Relaxed point defects in AgSn2Sb3 (Cc)

Each is one defect in a periodic cell, named by the atoms that it adds and removes. Nearby atoms may have rearranged, and its site needn't be the most stable one. Unless it was free, the lattice is the bulk crystal's, which may come from another functional.

One Sb vacancy (Ag8Sb23Sn16), relaxed in r2SCAN+rVV10:
47
Lattice="-9.1963 -6.8618 -7.4831 -15.7435 -13.7236 -0.0414 9.1963 20.5854 7.4831" pbc="T T T"
Sn -21.137 -16.748 -7.001
Sb -14.345 -10.343 -6.462
Sb -10.46 -7.868 -6.491
Ag -6.639 -1.267 -4.775
Ag -10.578 -8.16 -3.805
Sn -18.228 -12.653 -3.657
Sn -14.328 -5.801 -3.653
Sn -10.453 -3.479 -3.636
Sn -14.425 -10.242 -3.545
Sb -4.182 -1.169 -2.978
Sb -7.603 0.808 -2.979
Sb -7.673 -3.323 -2.893
Sb -3.786 3.479 -2.752
Sb -15.595 -12.668 -2.66
Sb -11.667 -5.879 -2.739
Sb -15.758 -7.966 -2.43
Ag -7.864 1.015 -0.275
Ag -11.711 -5.427 -0.1
Sn -7.848 -3.44 0.027
Sn -3.892 -1.13 -0.04
Ag -3.96 8.022 0.008
Sn -11.622 -1.059 0.118
Ag 0.01 1.211 0.084
Sn -3.849 3.432 0.136
Sn -7.74 5.621 0.108
Sn -0.081 10.307 0.145
Sn 0.587 5.92 0.554
Sb -5.374 1.132 0.942
Sb -9.11 3.227 0.869
Sb -9.246 -5.801 0.957
Sb -13.077 -3.393 0.982
Sb -13.147 1.215 0.955
Sb -1.097 3.528 0.991
Sb -8.975 -1.083 1.082
Sb -5.101 5.79 1.056
Sb -1.435 7.973 1.062
Sn -9.141 3.385 3.74
Ag -9.034 -1.155 3.79
Ag -5.213 5.719 3.754
Sn 2.773 14.777 3.839
Sn -1.159 8.051 3.919
Sn 2.657 10.227 3.887
Sb -6.435 3.474 4.703
Sb -2.652 5.73 4.741
Sb 1.181 12.543 4.721
Sb 5.419 14.757 4.814
Sb -2.554 10.353 5.003
